Relaxed structures from a DFT study of the reaction BH2* → BH* + H* (decomposition of an adsorbed fragment; the group's H moves to a surface Si atom that is three or more bonds from its site, and its B atom bonds to a surface Si atom that is two bonds from its site) at the two atoms of one dimer (Si-BH2 and Si-H) on otherwise clean Si(001)-2×1, strained by −3.0% in its plane

They can include metastable forms and reference structures, such as a clean host or a free molecule. Learned potentials proposed many of the starting structures, and made any amorphous part.

A slab (BH35Si112), relaxed in r2SCAN+rVV10 with the first 64 atoms held:
148
Lattice="14.9135 0 0 0 14.9135 0 0 0 25" pbc="T T F"
H 1.864 0.753 6
H 5.593 0.753 6
H 9.321 0.753 6
H 13.049 0.753 6
H 1.864 2.975 6
H 5.593 2.975 6
H 9.321 2.975 6
H 13.049 2.975 6
H 1.864 4.482 6
H 5.593 4.482 6
H 9.321 4.482 6
H 13.049 4.482 6
H 1.864 6.704 6
H 5.593 6.704 6
H 9.321 6.704 6
H 13.049 6.704 6
H 1.864 8.21 6
H 5.593 8.21 6
H 9.321 8.21 6
H 13.049 8.21 6
H 1.864 10.432 6
H 5.593 10.432 6
H 9.321 10.432 6
H 13.049 10.432 6
H 1.864 11.938 6
H 5.593 11.938 6
H 9.321 11.938 6
H 13.049 11.938 6
H 1.864 14.16 6
H 5.593 14.16 6
H 9.321 14.16 6
H 13.049 14.16 6
Si 1.864 1.864 6.993
Si 5.593 1.864 6.993
Si 9.321 1.864 6.993
Si 13.049 1.864 6.993
Si 1.864 5.593 6.993
Si 5.593 5.593 6.993
Si 9.321 5.593 6.993
Si 13.049 5.593 6.993
Si 1.864 9.321 6.993
Si 5.593 9.321 6.993
Si 9.321 9.321 6.993
Si 13.049 9.321 6.993
Si 1.864 13.049 6.993
Si 5.593 13.049 6.993
Si 9.321 13.049 6.993
Si 13.049 13.049 6.993
Si 0 1.864 8.381
Si 3.728 1.864 8.381
Si 7.457 1.864 8.381
Si 11.185 1.864 8.381
Si 0 5.593 8.381
Si 3.728 5.593 8.381
Si 7.457 5.593 8.381
Si 11.185 5.593 8.381
Si 0 9.321 8.381
Si 3.728 9.321 8.381
Si 7.457 9.321 8.381
Si 11.185 9.321 8.381
Si 0 13.049 8.381
Si 3.728 13.049 8.381
Si 7.457 13.049 8.381
Si 11.185 13.049 8.381
Si 3.742 0 9.767
Si 7.396 -0.001 9.775
Si 14.848 0.004 9.765
Si 3.775 3.727 9.766
Si 7.435 3.728 9.769
Si 11.222 3.733 9.783
Si 14.878 3.727 9.766
Si 11.229 7.448 9.755
Si 3.755 7.459 9.766
Si 7.412 7.461 9.771
Si 14.862 7.458 9.77
Si 3.793 11.184 9.767
Si 7.44 11.182 9.766
Si 11.258 11.192 9.758
Si 14.901 11.183 9.769
Si 11.183 14.91 9.776
Si 9.331 7.438 11.045
Si 9.359 11.193 11.042
Si 1.834 0.001 11.063
Si 1.871 3.727 11.06
Si 9.319 3.742 11.1
Si 1.853 7.46 11.066
Si 1.895 11.183 11.068
Si 9.281 14.888 11.101
Si 5.558 0.002 11.246
Si 13.015 0.015 11.235
Si 5.609 3.719 11.234
Si 5.575 7.469 11.243
Si 13.035 7.452 11.248
Si 5.62 11.18 11.244
Si 13.081 11.183 11.244
Si 13.062 3.73 11.251
Si 9.475 9.315 12.349
Si 1.85 1.866 12.426
Si 9.304 1.858 12.447
Si 1.844 5.591 12.421
Si 1.909 9.32 12.438
Si 1.849 13.051 12.425
Si 9.311 5.618 12.463
Si 9.25 13.008 12.459
Si 5.547 5.59 12.645
Si 13.059 13.063 12.649
Si 5.579 1.866 12.68
Si 13.028 1.866 12.688
Si 13.029 5.588 12.684
Si 5.62 9.322 12.692
Si 13.081 9.321 12.676
Si 5.566 13.048 12.668
Si 7.704 9.322 13.777
Si 11.095 13.038 13.918
Si 0.074 1.748 13.979
Si 7.525 1.751 13.993
Si 3.626 1.993 13.977
Si 11.078 1.993 14.008
Si 3.615 5.477 13.965
Si 11.071 5.521 13.983
Si 0.073 5.712 13.975
Si 7.467 5.686 13.968
Si 0.119 9.2 13.971
Si 11.135 9.327 13.977
Si 3.678 9.45 14.013
Si 3.622 12.941 13.971
Si 7.484 13.075 14.005
Si 0.077 13.171 13.979
Si 2.724 0.01 14.72
Si 10.123 0.039 14.738
Si 0.98 3.731 14.719
Si 2.747 7.469 14.725
Si 0.992 11.191 14.721
Si 8.446 3.731 14.756
Si 10.553 7.421 15.203
Si 10.478 11.215 15.209
Si 8.162 7.494 15.301
Si 8.085 11.171 15.257
Si 0.522 0.003 15.516
Si 3.184 3.737 15.516
Si 10.65 3.759 15.509
Si 0.543 7.456 15.513
Si 3.193 11.208 15.523
Si 7.923 14.879 15.501
B 7.832 9.331 15.908
H 8.956 9.32 16.347
H 11.117 7.452 16.585
H 11.068 11.22 16.579
